Relaxed structures from a DFT study of interstitial F at the coincidence interface of NiAl(110) with Ta-terminated WC-type TaN(0001)

They can include metastable forms and reference structures, such as a clean host or a free molecule. Learned potentials proposed many of the starting structures, and made any amorphous part.

A slab (Al78FN60Ni78Ta80), relaxed in r2SCAN with the first 66 atoms held:
297
Lattice="-8.5906 8.0993 0 -5.7271 -12.149 0 0 0 34.22" pbc="T T F"
N -5.776 -12.077 13.678
N -7.926 -10.06 13.691
N -5.057 -9.253 13.666
N -7.192 -7.238 13.715
N -4.347 -6.405 13.658
N -9.377 -5.212 13.719
N -6.496 -4.389 13.7
N -3.619 -3.574 13.664
N -11.529 -3.186 13.681
N -8.662 -2.391 13.712
N -5.774 -1.571 13.706
N -2.891 -0.736 13.701
N -10.801 -0.348 13.687
N -7.946 0.446 13.712
N -5.075 1.257 13.721
N -10.095 2.502 13.665
N -7.24 3.281 13.685
N -4.354 4.089 13.689
N -9.35 5.323 13.689
N -6.504 6.116 13.692
Ta -6.258 -10.439 15.127
Ta -10.57 -6.49 15.116
Ta -4.807 -4.744 15.087
Ta -12.706 -4.4 15.136
Ta -1.972 -3.976 15.134
Ta -4.045 -1.955 15.143
Ta -12.017 -1.556 15.139
Ta -1.183 -1.141 15.142
Ta -11.3 1.288 15.13
Ta -8.502 2.066 15.136
Ta -8.389 -8.433 15.154
Ta -5.473 -7.631 15.151
Ta -7.681 -5.612 15.211
Ta -9.924 -3.611 15.167
Ta -6.971 -2.798 15.161
Ta -9.159 -0.771 15.153
Ta -6.274 0.002 15.209
Ta -3.388 0.92 15.209
Ta -5.632 2.887 15.154
Ta -7.689 4.861 15.161
Ni -6.776 -7.657 17.292
Ni -6.16 -3.87 17.343
Ni -3.618 -3.742 17.341
Ni -8.66 -3.427 17.311
Ni -9.226 4.608 17.335
Al -5 -9.488 17.447
Ni -9.249 -7.402 17.401
Al -4.876 -5.99 17.439
Ni -12.14 -3.371 17.392
Ni -11.786 0.283 17.415
Ni -0.622 0.339 17.368
Ni -8.971 0.642 17.386
Ni -6.026 4.74 17.429
Al -7.783 -9.829 17.483
Al -10.506 -5.218 17.467
Al -10.401 -1.681 17.462
Al -2.237 -1.731 17.526
Al -7.613 -1.33 17.498
Al -10.517 2.52 17.458
Al -7.501 2.811 17.491
Al -7.726 6.531 17.461
Al -5.051 -1.598 17.575
Ni -3.52 0.257 17.595
Ni -6.215 0.777 17.558
Al -4.656 2.576 17.6
Al -7.745 -5.571 17.841
F -5.056 1.259 5.169
Ta -6.262 -10.475 6.507
Ta -8.383 -8.425 6.513
Ta -5.539 -7.64 6.503
Ta -10.555 -6.427 6.514
Ta -7.696 -5.61 6.508
Ta -4.833 -4.809 6.502
Ta -12.699 -4.4 6.503
Ta -1.96 -3.992 6.501
Ta -9.84 -3.59 6.506
Ta -6.976 -2.778 6.514
Ta -4.102 -2.004 6.512
Ta -11.983 -1.571 6.5
Ta -1.247 -1.154 6.505
Ta -9.115 -0.758 6.511
Ta -6.289 0.022 6.51
Ta -3.354 0.855 6.508
Ta -11.271 1.263 6.5
Ta -8.435 2.086 6.508
Ta -5.554 2.933 6.509
Ta -7.681 4.914 6.507
N -5.066 1.268 7.945
N -5.779 -12.093 7.973
N -7.924 -10.075 7.97
N -5.063 -9.258 7.97
N -7.218 -7.236 7.976
N -4.351 -6.425 7.97
N -12.224 -6.018 7.976
N -9.361 -5.209 7.979
N -6.502 -4.402 7.977
N -3.635 -3.585 7.972
N -11.508 -3.186 7.975
N -8.647 -2.378 7.98
N -5.793 -1.567 7.973
N -2.909 -0.75 7.969
N -10.794 -0.351 7.971
N -7.93 0.449 7.972
N -10.072 2.484 7.97
N -7.208 3.302 7.969
N -4.358 4.109 7.973
N -9.36 5.321 7.969
Ta -6.26 -10.471 9.379
Ta -8.413 -8.45 9.384
Ta -5.547 -7.636 9.377
Ta -10.558 -6.423 9.387
Ta -7.696 -5.613 9.388
Ta -4.831 -4.8 9.375
Ta -12.703 -4.397 9.379
Ta -1.965 -3.989 9.374
Ta -9.842 -3.589 9.386
Ta -6.981 -2.778 9.389
Ta -4.116 -1.961 9.381
Ta -11.988 -1.562 9.376
Ta -1.248 -1.155 9.38
Ta -9.126 -0.756 9.386
Ta -6.262 0.055 9.385
Ta -3.397 0.868 9.383
Ta -11.272 1.273 9.373
Ta -8.405 2.079 9.378
Ta -5.546 2.889 9.381
Ta -7.692 4.918 9.381
N -5.781 -12.09 10.822
N -5.067 -9.255 10.82
N -7.218 -7.23 10.832
N -4.351 -6.42 10.815
N -9.36 -5.211 10.836
N -6.506 -4.4 10.831
N -3.635 -3.579 10.817
N -11.509 -3.185 10.827
N -8.649 -2.376 10.835
N -5.784 -1.561 10.835
N -2.919 -0.747 10.83
N -10.793 -0.349 10.823
N -7.928 0.457 10.832
N -5.067 1.267 10.833
N -2.207 2.081 10.829
N -10.077 2.487 10.817
N -7.214 3.29 10.828
N -4.354 4.098 10.831
N -9.36 5.325 10.821
N -6.499 6.128 10.827
Ta -4.83 -4.795 12.25
Ta -6.26 -10.466 12.26
Ta -8.408 -8.447 12.274
Ta -5.545 -7.629 12.261
Ta -10.557 -6.43 12.268
Ta -7.694 -5.613 12.293
Ta -12.704 -4.4 12.262
Ta -1.963 -3.984 12.253
Ta -9.843 -3.593 12.278
Ta -6.981 -2.778 12.28
Ta -4.11 -1.957 12.27
Ta -11.988 -1.561 12.261
Ta -1.246 -1.15 12.267
Ta -9.127 -0.759 12.275
Ta -6.26 0.051 12.288
Ta -3.397 0.869 12.285
Ta -11.273 1.277 12.255
Ta -8.412 2.075 12.266
Ta -5.548 2.879 12.276
Ta -7.694 4.913 12.267
Ni -3.433 -5.676 19.428
Al -13.467 -3.563 19.448
Ni -11.995 -1.542 19.423
Ni -6.352 -9.681 19.491
Al -4.869 -7.687 19.483
Al -10.544 -7.573 19.54
Ni -11.953 -5.518 19.454
Al -4.856 -3.618 19.5
Al -2.026 -3.61 19.461
Al -10.518 -3.496 19.489
Ni -9.029 -1.506 19.509
Al -2.007 0.421 19.516
Al -10.5 0.476 19.459
Al -7.669 0.556 19.532
Ni -9.088 2.547 19.455
Al -7.676 4.607 19.463
Ni -9.184 6.545 19.46
Al -7.748 -7.639 19.557
Ni -6.206 -5.636 19.613
Al -7.643 -3.54 19.557
Ni -3.509 -1.576 19.588
Ni -6.283 -1.507 19.62
Al -4.86 0.5 19.599
Ni -3.383 2.479 19.604
Ni -6.216 2.574 19.573
Ni -9.199 -5.561 19.653
Al -4.84 -9.642 21.499
Ni -6.26 -7.604 21.541
Ni -12.018 -3.548 21.477
Ni -3.409 -3.541 21.521
Al -10.56 -1.548 21.505
Al -1.971 -1.549 21.54
Ni -11.972 0.46 21.481
Ni -9.134 0.483 21.536
Ni -0.543 0.476 21.518
Al -10.565 2.508 21.492
Al -7.719 2.522 21.542
Ni -9.142 4.536 21.468
Ni -6.281 4.516 21.531
Al -7.708 6.561 21.498
Al -7.689 -9.64 21.577
Ni -9.144 -7.595 21.588
Al -10.613 -5.58 21.583
Al -7.691 -5.592 21.584
Al -4.791 -5.605 21.561
Ni -9.136 -3.584 21.552
Ni -6.246 -3.585 21.578
Al -7.709 -1.545 21.589
Al -4.854 -1.537 21.609
Ni -6.285 0.505 21.603
Ni -3.401 0.475 21.592
Al -4.83 2.513 21.596
Al -4.814 -7.613 23.545
Al -13.423 -3.57 23.54
Al -10.589 -3.579 23.55
Al -1.961 -3.565 23.54
Al -10.574 0.474 23.544
Al -7.724 4.523 23.543
Ni -6.24 -9.634 23.571
Al -7.685 -7.615 23.578
Ni -12.03 -5.612 23.58
Ni -9.146 -5.603 23.599
Ni -6.246 -5.584 23.597
Ni -3.38 -5.583 23.572
Al -7.708 -3.576 23.579
Al -4.815 -3.564 23.58
Ni -9.161 -1.561 23.58
Ni -6.276 -1.555 23.612
Ni -11.998 -1.548 23.555
Ni -3.382 -1.528 23.598
Al -7.725 0.468 23.583
Al -4.838 0.483 23.599
Al -1.953 0.492 23.573
Ni -9.153 2.492 23.568
Ni -6.298 2.491 23.593
Ni -3.397 2.516 23.6
Al -4.86 4.523 23.581
Ni -9.123 6.564 23.568
Al -7.685 -9.638 25.6
Al -4.828 -9.644 25.592
Ni -9.135 -7.623 25.574
Ni -6.243 -7.613 25.568
Al -10.586 -5.609 25.6
Al -7.699 -5.599 25.605
Al -4.816 -5.59 25.6
Ni -12.009 -3.578 25.568
Ni -9.157 -3.587 25.569
Ni -6.263 -3.575 25.578
Ni -3.381 -3.561 25.575
Al -10.578 -1.559 25.595
Al -7.718 -1.56 25.607
Al -4.831 -1.544 25.614
Al -1.957 -1.542 25.604
Ni -11.989 0.473 25.57
Ni -9.156 0.466 25.58
Ni -6.286 0.47 25.585
Ni -3.387 0.479 25.581
Ni -0.524 0.482 25.576
Al -10.564 2.502 25.599
Al -7.722 2.492 25.603
Al -4.843 2.497 25.607
Ni -9.137 4.523 25.567
Ni -6.297 4.509 25.574
Al -7.708 6.545 25.6
Ni -6.256 -9.647 27.512
Ni -12.008 -5.609 27.518
Ni -9.145 -5.608 27.506
Ni -6.256 -5.596 27.507
Ni -3.396 -5.598 27.52
Ni -11.999 -1.554 27.514
Ni -9.148 -1.559 27.514
Ni -6.277 -1.555 27.514
Ni -3.391 -1.547 27.518
Ni -9.143 2.491 27.522
Ni -6.283 2.491 27.513
Ni -3.398 2.5 27.508
Ni -9.126 6.551 27.523
Al -7.693 -7.623 27.685
Al -4.831 -7.621 27.696
Al -13.424 -3.576 27.7
Al -10.573 -3.584 27.695
Al -7.709 -3.581 27.688
Al -4.83 -3.571 27.691
Al -1.967 -3.573 27.701
Al -10.572 0.469 27.702
Al -7.711 0.465 27.699
Al -4.837 0.474 27.691
Al -1.965 0.481 27.697
Al -7.711 4.517 27.699
Al -4.844 4.516 27.687

A slab (Al78FN60Ni78Ta80), relaxed in r2SCAN with the first 66 atoms held:
297
Lattice="-8.5906 8.0993 0 -5.7271 -12.149 0 0 0 34.22" pbc="T T F"
N -5.776 -12.077 13.678
N -7.926 -10.06 13.691
N -5.057 -9.253 13.666
N -7.192 -7.238 13.715
N -4.347 -6.405 13.658
N -9.377 -5.212 13.719
N -6.496 -4.389 13.7
N -3.619 -3.574 13.664
N -11.529 -3.186 13.681
N -8.662 -2.391 13.712
N -5.774 -1.571 13.706
N -2.891 -0.736 13.701
N -10.801 -0.348 13.687
N -7.946 0.446 13.712
N -5.075 1.257 13.721
N -10.095 2.502 13.665
N -7.24 3.281 13.685
N -4.354 4.089 13.689
N -9.35 5.323 13.689
N -6.504 6.116 13.692
Ta -6.258 -10.439 15.127
Ta -10.57 -6.49 15.116
Ta -4.807 -4.744 15.087
Ta -12.706 -4.4 15.136
Ta -1.972 -3.976 15.134
Ta -4.045 -1.955 15.143
Ta -12.017 -1.556 15.139
Ta -1.183 -1.141 15.142
Ta -11.3 1.288 15.13
Ta -8.502 2.066 15.136
Ta -8.389 -8.433 15.154
Ta -5.473 -7.631 15.151
Ta -7.681 -5.612 15.211
Ta -9.924 -3.611 15.167
Ta -6.971 -2.798 15.161
Ta -9.159 -0.771 15.153
Ta -6.274 0.002 15.209
Ta -3.388 0.92 15.209
Ta -5.632 2.887 15.154
Ta -7.689 4.861 15.161
Ni -6.776 -7.657 17.292
Ni -6.16 -3.87 17.343
Ni -3.618 -3.742 17.341
Ni -8.66 -3.427 17.311
Ni -9.226 4.608 17.335
Al -5 -9.488 17.447
Ni -9.249 -7.402 17.401
Al -4.876 -5.99 17.439
Ni -12.14 -3.371 17.392
Ni -11.786 0.283 17.415
Ni -0.622 0.339 17.368
Ni -8.971 0.642 17.386
Ni -6.026 4.74 17.429
Al -7.783 -9.829 17.483
Al -10.506 -5.218 17.467
Al -10.401 -1.681 17.462
Al -2.237 -1.731 17.526
Al -7.613 -1.33 17.498
Al -10.517 2.52 17.458
Al -7.501 2.811 17.491
Al -7.726 6.531 17.461
Al -5.051 -1.598 17.575
Ni -3.52 0.257 17.595
Ni -6.215 0.777 17.558
Al -4.656 2.576 17.6
Al -7.745 -5.571 17.841
F -3.887 -8.023 5.012
Ta -6.278 -10.495 6.52
Ta -8.392 -8.452 6.512
Ta -5.536 -7.647 6.474
Ta -10.549 -6.422 6.501
Ta -7.675 -5.618 6.51
Ta -4.836 -4.775 6.519
Ta -12.703 -4.39 6.508
Ta -1.976 -4.008 6.505
Ta -9.843 -3.58 6.51
Ta -6.978 -2.779 6.515
Ta -4.109 -1.963 6.508
Ta -11.986 -1.557 6.479
Ta -1.247 -1.167 6.504
Ta -9.096 -0.763 6.526
Ta -6.255 0.059 6.512
Ta -3.4 0.865 6.512
Ta -11.27 1.258 6.475
Ta -8.415 2.069 6.51
Ta -5.54 2.891 6.505
Ta -7.691 4.911 6.497
N -5.07 -9.262 7.968
N -10.076 -8.044 7.973
N -7.208 -7.235 7.967
N -4.352 -6.422 7.964
N -12.223 -6.02 7.968
N -9.36 -5.209 7.973
N -6.501 -4.398 7.983
N -3.634 -3.587 7.977
N -11.509 -3.18 7.963
N -8.644 -2.377 7.985
N -5.782 -1.562 7.982
N -2.919 -0.754 7.978
N -10.786 -0.352 7.969
N -0.054 0.052 7.977
N -7.927 0.459 7.984
N -5.066 1.27 7.981
N -2.205 2.079 7.982
N -10.081 2.479 7.961
N -7.214 3.293 7.971
N -9.361 5.318 7.968
Ta -6.262 -10.471 9.381
Ta -8.41 -8.447 9.384
Ta -5.546 -7.636 9.368
Ta -10.556 -6.424 9.38
Ta -7.695 -5.612 9.387
Ta -4.831 -4.8 9.378
Ta -12.704 -4.399 9.377
Ta -1.966 -3.991 9.373
Ta -9.841 -3.59 9.385
Ta -6.979 -2.777 9.391
Ta -4.114 -1.964 9.384
Ta -11.988 -1.564 9.368
Ta -1.249 -1.158 9.38
Ta -9.125 -0.754 9.389
Ta -6.261 0.058 9.392
Ta -3.399 0.869 9.389
Ta -11.272 1.272 9.365
Ta -8.408 2.081 9.38
Ta -5.546 2.891 9.384
Ta -7.692 4.916 9.376
N -5.78 -12.092 10.823
N -7.934 -10.066 10.832
N -5.066 -9.254 10.817
N -7.215 -7.229 10.832
N -4.351 -6.422 10.812
N -9.36 -5.212 10.835
N -6.506 -4.4 10.834
N -3.633 -3.58 10.821
N -11.51 -3.183 10.824
N -8.649 -2.377 10.837
N -5.784 -1.562 10.838
N -2.918 -0.748 10.833
N -10.795 -0.349 10.82
N -7.929 0.458 10.836
N -5.067 1.268 10.84
N -10.08 2.485 10.817
N -7.216 3.292 10.828
N -4.353 4.1 10.831
N -9.36 5.324 10.822
N -6.499 6.127 10.824
Ta -4.83 -4.795 12.25
Ta -6.259 -10.466 12.26
Ta -8.408 -8.446 12.274
Ta -5.544 -7.629 12.259
Ta -10.557 -6.429 12.267
Ta -7.693 -5.613 12.292
Ta -12.703 -4.4 12.261
Ta -1.963 -3.984 12.253
Ta -9.843 -3.593 12.277
Ta -6.981 -2.778 12.281
Ta -4.109 -1.957 12.272
Ta -11.988 -1.561 12.258
Ta -1.245 -1.15 12.267
Ta -9.127 -0.759 12.275
Ta -6.261 0.052 12.29
Ta -3.397 0.87 12.287
Ta -11.273 1.276 12.253
Ta -8.413 2.075 12.267
Ta -5.548 2.88 12.277
Ta -7.694 4.914 12.266
Ni -3.434 -5.669 19.428
Al -13.469 -3.557 19.447
Ni -11.995 -1.537 19.423
Ni -6.353 -9.674 19.49
Al -4.87 -7.681 19.483
Al -10.543 -7.565 19.539
Ni -11.954 -5.512 19.453
Al -4.856 -3.611 19.5
Al -2.026 -3.605 19.461
Al -10.519 -3.49 19.489
Ni -9.029 -1.499 19.508
Al -2.007 0.428 19.516
Al -10.501 0.482 19.459
Al -7.67 0.563 19.531
Ni -9.089 2.553 19.455
Al -7.677 4.612 19.463
Ni -9.185 6.55 19.459
Al -7.747 -7.632 19.558
Ni -6.205 -5.628 19.613
Al -7.642 -3.533 19.555
Ni -3.508 -1.569 19.588
Ni -6.282 -1.497 19.619
Al -4.859 0.508 19.599
Ni -3.382 2.488 19.603
Ni -6.215 2.581 19.571
Ni -9.198 -5.553 19.652
Al -4.84 -9.629 21.499
Ni -6.259 -7.591 21.542
Ni -12.019 -3.535 21.476
Ni -3.409 -3.526 21.521
Al -10.56 -1.535 21.504
Al -1.972 -1.535 21.54
Ni -11.973 0.473 21.48
Ni -9.135 0.497 21.534
Ni -0.544 0.489 21.518
Al -10.566 2.521 21.492
Al -7.719 2.536 21.541
Ni -9.143 4.549 21.468
Ni -6.281 4.53 21.529
Al -7.709 6.574 21.497
Al -7.689 -9.626 21.577
Ni -9.144 -7.581 21.589
Al -10.613 -5.566 21.582
Al -7.691 -5.578 21.583
Al -4.791 -5.591 21.561
Ni -9.135 -3.57 21.55
Ni -6.246 -3.571 21.577
Al -7.709 -1.531 21.588
Al -4.854 -1.522 21.609
Ni -6.285 0.519 21.602
Ni -3.401 0.489 21.592
Al -4.83 2.527 21.596
Al -4.814 -7.593 23.545
Al -10.589 -3.559 23.549
Al -13.424 -3.55 23.539
Al -1.962 -3.545 23.54
Al -10.575 0.495 23.543
Al -7.725 4.544 23.542
Ni -6.241 -9.613 23.571
Al -7.685 -7.595 23.578
Ni -12.03 -5.59 23.578
Ni -9.147 -5.583 23.598
Ni -6.246 -5.564 23.597
Ni -3.38 -5.562 23.571
Al -7.709 -3.555 23.578
Al -4.816 -3.544 23.58
Ni -11.998 -1.527 23.555
Ni -9.161 -1.54 23.579
Ni -6.277 -1.533 23.611
Ni -3.383 -1.507 23.598
Al -7.725 0.489 23.582
Al -4.838 0.504 23.598
Al -1.954 0.512 23.573
Ni -9.153 2.513 23.566
Ni -6.298 2.511 23.591
Ni -3.398 2.537 23.599
Al -4.861 4.544 23.58
Ni -9.123 6.585 23.567
Ni -6.252 -11.642 25.575
Al -7.685 -9.614 25.599
Al -4.828 -9.619 25.591
Ni -9.136 -7.598 25.573
Ni -6.243 -7.588 25.568
Al -10.586 -5.585 25.598
Al -7.699 -5.575 25.605
Al -4.816 -5.566 25.6
Ni -12.009 -3.553 25.567
Ni -9.157 -3.563 25.568
Ni -6.264 -3.55 25.577
Ni -3.382 -3.536 25.574
Al -10.578 -1.534 25.594
Al -7.718 -1.535 25.606
Al -4.832 -1.52 25.613
Al -1.957 -1.518 25.604
Ni -11.989 0.498 25.57
Ni -9.157 0.492 25.579
Ni -6.287 0.495 25.584
Ni -3.388 0.504 25.581
Al -10.564 2.527 25.597
Al -7.722 2.517 25.601
Al -4.844 2.521 25.606
Ni -9.137 4.548 25.566
Ni -6.297 4.534 25.573
Al -7.709 6.57 25.599
Ni -6.257 -9.62 27.511
Ni -12.009 -5.581 27.517
Ni -9.146 -5.581 27.505
Ni -6.256 -5.569 27.506
Ni -3.396 -5.571 27.519
Ni -11.999 -1.527 27.513
Ni -9.148 -1.532 27.513
Ni -6.278 -1.528 27.514
Ni -3.392 -1.519 27.517
Ni -9.144 2.519 27.521
Ni -6.285 2.519 27.512
Ni -3.399 2.527 27.506
Ni -9.126 6.579 27.522
Al -7.694 -7.596 27.684
Al -4.832 -7.595 27.696
Al -10.574 -3.557 27.694
Al -7.71 -3.555 27.687
Al -13.424 -3.549 27.7
Al -4.831 -3.544 27.69
Al -1.967 -3.546 27.7
Al -10.573 0.496 27.701
Al -7.712 0.492 27.698
Al -4.838 0.501 27.69
Al -1.966 0.508 27.697
Al -7.711 4.544 27.698
Al -4.845 4.543 27.686

A slab (Al78FN60Ni78Ta80), relaxed in r2SCAN with the first 66 atoms held:
297
Lattice="-8.5906 8.0993 0 -5.7271 -12.149 0 0 0 34.22" pbc="T T F"
N -5.776 -12.077 13.678
N -7.926 -10.06 13.691
N -5.057 -9.253 13.666
N -7.192 -7.238 13.715
N -4.347 -6.405 13.658
N -9.377 -5.212 13.719
N -6.496 -4.389 13.7
N -3.619 -3.574 13.664
N -11.529 -3.186 13.681
N -8.662 -2.391 13.712
N -5.774 -1.571 13.706
N -2.891 -0.736 13.701
N -10.801 -0.348 13.687
N -7.946 0.446 13.712
N -5.075 1.257 13.721
N -10.095 2.502 13.665
N -7.24 3.281 13.685
N -4.354 4.089 13.689
N -9.35 5.323 13.689
N -6.504 6.116 13.692
Ta -6.258 -10.439 15.127
Ta -10.57 -6.49 15.116
Ta -4.807 -4.744 15.087
Ta -12.706 -4.4 15.136
Ta -1.972 -3.976 15.134
Ta -4.045 -1.955 15.143
Ta -12.017 -1.556 15.139
Ta -1.183 -1.141 15.142
Ta -11.3 1.288 15.13
Ta -8.502 2.066 15.136
Ta -8.389 -8.433 15.154
Ta -5.473 -7.631 15.151
Ta -7.681 -5.612 15.211
Ta -9.924 -3.611 15.167
Ta -6.971 -2.798 15.161
Ta -9.159 -0.771 15.153
Ta -6.274 0.002 15.209
Ta -3.388 0.92 15.209
Ta -5.632 2.887 15.154
Ta -7.689 4.861 15.161
Ni -6.776 -7.657 17.292
Ni -6.16 -3.87 17.343
Ni -3.618 -3.742 17.341
Ni -8.66 -3.427 17.311
Ni -9.226 4.608 17.335
Al -5 -9.488 17.447
Ni -9.249 -7.402 17.401
Al -4.876 -5.99 17.439
Ni -12.14 -3.371 17.392
Ni -11.786 0.283 17.415
Ni -0.622 0.339 17.368
Ni -8.971 0.642 17.386
Ni -6.026 4.74 17.429
Al -7.783 -9.829 17.483
Al -10.506 -5.218 17.467
Al -10.401 -1.681 17.462
Al -2.237 -1.731 17.526
Al -7.613 -1.33 17.498
Al -10.517 2.52 17.458
Al -7.501 2.811 17.491
Al -7.726 6.531 17.461
Al -5.051 -1.598 17.575
Ni -3.52 0.257 17.595
Ni -6.215 0.777 17.558
Al -4.656 2.576 17.6
Al -7.745 -5.571 17.841
F -10.065 2.474 5.162
Ta -6.262 -10.473 6.502
Ta -8.405 -8.455 6.506
Ta -5.538 -7.641 6.507
Ta -10.548 -6.427 6.508
Ta -7.694 -5.621 6.509
Ta -4.859 -4.796 6.506
Ta -12.705 -4.396 6.502
Ta -1.975 -3.949 6.501
Ta -9.841 -3.597 6.508
Ta -6.972 -2.778 6.51
Ta -4.103 -1.968 6.508
Ta -11.985 -1.564 6.507
Ta -1.249 -1.16 6.51
Ta -9.111 -0.792 6.513
Ta -6.258 0.059 6.512
Ta -3.395 0.866 6.509
Ta -11.3 1.237 6.5
Ta -8.363 2.068 6.505
Ta -5.544 2.887 6.514
Ta -7.665 4.938 6.509
N -10.075 2.484 7.934
N -5.781 -12.092 7.972
N -7.931 -10.069 7.978
N -5.068 -9.26 7.972
N -10.075 -8.046 7.977
N -7.218 -7.234 7.976
N -4.352 -6.433 7.963
N -9.361 -5.212 7.98
N -6.496 -4.4 7.977
N -3.63 -3.578 7.965
N -11.509 -3.189 7.974
N -8.646 -2.374 7.979
N -5.783 -1.564 7.978
N -2.919 -0.75 7.978
N -10.802 -0.354 7.965
N -7.919 0.461 7.97
N -5.064 1.269 7.982
N -7.206 3.286 7.969
N -9.368 5.326 7.965
N -6.499 6.125 7.974
Ta -6.262 -10.47 9.378
Ta -8.41 -8.446 9.385
Ta -5.547 -7.637 9.379
Ta -10.557 -6.425 9.384
Ta -7.694 -5.612 9.388
Ta -4.827 -4.801 9.373
Ta -12.705 -4.399 9.378
Ta -1.966 -3.99 9.368
Ta -9.842 -3.589 9.386
Ta -6.977 -2.777 9.387
Ta -4.113 -1.963 9.383
Ta -11.991 -1.564 9.378
Ta -1.251 -1.154 9.382
Ta -9.126 -0.75 9.383
Ta -6.26 0.057 9.391
Ta -3.398 0.869 9.389
Ta -11.273 1.272 9.368
Ta -8.407 2.08 9.376
Ta -5.544 2.889 9.388
Ta -7.696 4.913 9.378
N -5.781 -12.09 10.822
N -7.933 -10.067 10.831
N -5.068 -9.255 10.821
N -7.217 -7.228 10.834
N -4.35 -6.42 10.814
N -9.36 -5.211 10.836
N -6.504 -4.399 10.83
N -3.633 -3.581 10.817
N -11.51 -3.186 10.825
N -8.648 -2.375 10.833
N -5.784 -1.563 10.835
N -2.918 -0.748 10.833
N -10.794 -0.348 10.822
N -7.93 0.458 10.832
N -5.067 1.267 10.841
N -10.078 2.486 10.812
N -7.217 3.29 10.828
N -4.353 4.1 10.832
N -9.361 5.323 10.821
N -6.501 6.126 10.824
Ta -4.83 -4.795 12.249
Ta -6.26 -10.466 12.26
Ta -8.408 -8.446 12.274
Ta -5.544 -7.629 12.262
Ta -10.557 -6.43 12.268
Ta -7.693 -5.613 12.293
Ta -12.704 -4.401 12.261
Ta -1.963 -3.984 12.252
Ta -9.843 -3.593 12.277
Ta -6.981 -2.778 12.279
Ta -4.109 -1.957 12.271
Ta -11.988 -1.561 12.261
Ta -1.246 -1.15 12.268
Ta -9.127 -0.759 12.274
Ta -6.261 0.052 12.29
Ta -3.397 0.87 12.287
Ta -11.273 1.277 12.253
Ta -8.413 2.075 12.265
Ta -5.548 2.88 12.278
Ta -7.694 4.913 12.266
Ni -3.434 -5.671 19.428
Al -13.468 -3.559 19.447
Ni -11.995 -1.538 19.423
Ni -6.353 -9.676 19.49
Al -4.87 -7.682 19.483
Al -10.544 -7.567 19.539
Ni -11.954 -5.513 19.453
Al -4.856 -3.612 19.5
Al -2.026 -3.606 19.461
Al -10.519 -3.491 19.489
Ni -9.029 -1.501 19.508
Al -2.007 0.426 19.516
Al -10.501 0.48 19.459
Al -7.67 0.562 19.531
Ni -9.089 2.552 19.455
Al -7.677 4.611 19.463
Ni -9.185 6.549 19.459
Al -7.747 -7.633 19.558
Ni -6.205 -5.63 19.613
Al -7.642 -3.534 19.556
Ni -3.508 -1.57 19.588
Ni -6.282 -1.499 19.619
Al -4.859 0.507 19.599
Ni -3.383 2.486 19.603
Ni -6.215 2.579 19.572
Ni -9.198 -5.555 19.652
Al -4.84 -9.632 21.499
Ni -6.259 -7.594 21.542
Ni -12.019 -3.538 21.476
Ni -3.41 -3.53 21.521
Al -10.561 -1.538 21.504
Al -1.972 -1.538 21.54
Ni -11.973 0.47 21.48
Ni -9.135 0.493 21.535
Ni -0.544 0.486 21.518
Al -10.566 2.518 21.492
Al -7.719 2.532 21.541
Ni -9.143 4.546 21.468
Ni -6.281 4.527 21.529
Al -7.709 6.571 21.498
Al -7.689 -9.629 21.577
Ni -9.144 -7.584 21.589
Al -10.613 -5.569 21.582
Al -7.691 -5.581 21.583
Al -4.791 -5.594 21.561
Ni -9.135 -3.573 21.551
Ni -6.247 -3.574 21.577
Al -7.709 -1.534 21.588
Al -4.854 -1.525 21.609
Ni -6.285 0.516 21.602
Ni -3.401 0.486 21.592
Al -4.83 2.524 21.596
Al -4.814 -7.598 23.545
Al -13.424 -3.554 23.539
Al -10.589 -3.564 23.549
Al -1.962 -3.549 23.54
Al -10.575 0.49 23.543
Al -7.725 4.539 23.542
Ni -6.241 -9.618 23.571
Al -7.686 -7.599 23.578
Ni -12.03 -5.594 23.579
Ni -9.147 -5.587 23.598
Ni -6.247 -5.568 23.597
Ni -3.381 -5.566 23.571
Al -7.709 -3.56 23.578
Al -4.816 -3.548 23.58
Ni -11.998 -1.532 23.555
Ni -9.162 -1.545 23.579
Ni -6.277 -1.538 23.611
Ni -3.383 -1.512 23.598
Al -7.726 0.484 23.582
Al -4.839 0.499 23.598
Al -1.954 0.508 23.573
Ni -9.154 2.508 23.566
Ni -6.298 2.507 23.591
Ni -3.398 2.533 23.599
Al -4.861 4.539 23.58
Ni -9.124 6.58 23.567
Ni -6.252 -11.647 25.575
Al -7.686 -9.619 25.599
Al -4.829 -9.625 25.591
Ni -9.137 -7.603 25.574
Ni -6.243 -7.594 25.568
Al -10.586 -5.59 25.599
Al -7.7 -5.58 25.605
Al -4.816 -5.571 25.599
Ni -12.009 -3.558 25.567
Ni -9.157 -3.568 25.568
Ni -6.264 -3.555 25.577
Ni -3.382 -3.541 25.574
Al -10.578 -1.539 25.594
Al -7.718 -1.54 25.606
Al -4.832 -1.525 25.613
Al -1.958 -1.523 25.604
Ni -11.989 0.493 25.57
Ni -9.157 0.486 25.579
Ni -6.288 0.49 25.584
Ni -3.388 0.499 25.581
Al -10.565 2.522 25.597
Al -7.723 2.511 25.601
Al -4.845 2.516 25.606
Ni -9.138 4.543 25.566
Ni -6.298 4.529 25.573
Al -7.709 6.564 25.599
Ni -6.257 -9.626 27.511
Ni -12.009 -5.587 27.517
Ni -9.146 -5.586 27.505
Ni -6.257 -5.575 27.506
Ni -3.397 -5.577 27.519
Ni -12 -1.532 27.513
Ni -9.148 -1.537 27.513
Ni -6.278 -1.534 27.513
Ni -3.392 -1.525 27.517
Ni -9.144 2.513 27.521
Ni -6.285 2.513 27.512
Ni -3.399 2.521 27.507
Ni -9.127 6.573 27.522
Al -7.694 -7.602 27.684
Al -4.832 -7.6 27.696
Al -13.425 -3.554 27.7
Al -10.574 -3.563 27.694
Al -7.71 -3.56 27.687
Al -1.968 -3.552 27.7
Al -4.831 -3.549 27.69
Al -10.573 0.49 27.701
Al -7.712 0.487 27.698
Al -4.838 0.495 27.69
Al -1.966 0.502 27.697
Al -7.711 4.538 27.698
Al -4.846 4.537 27.686
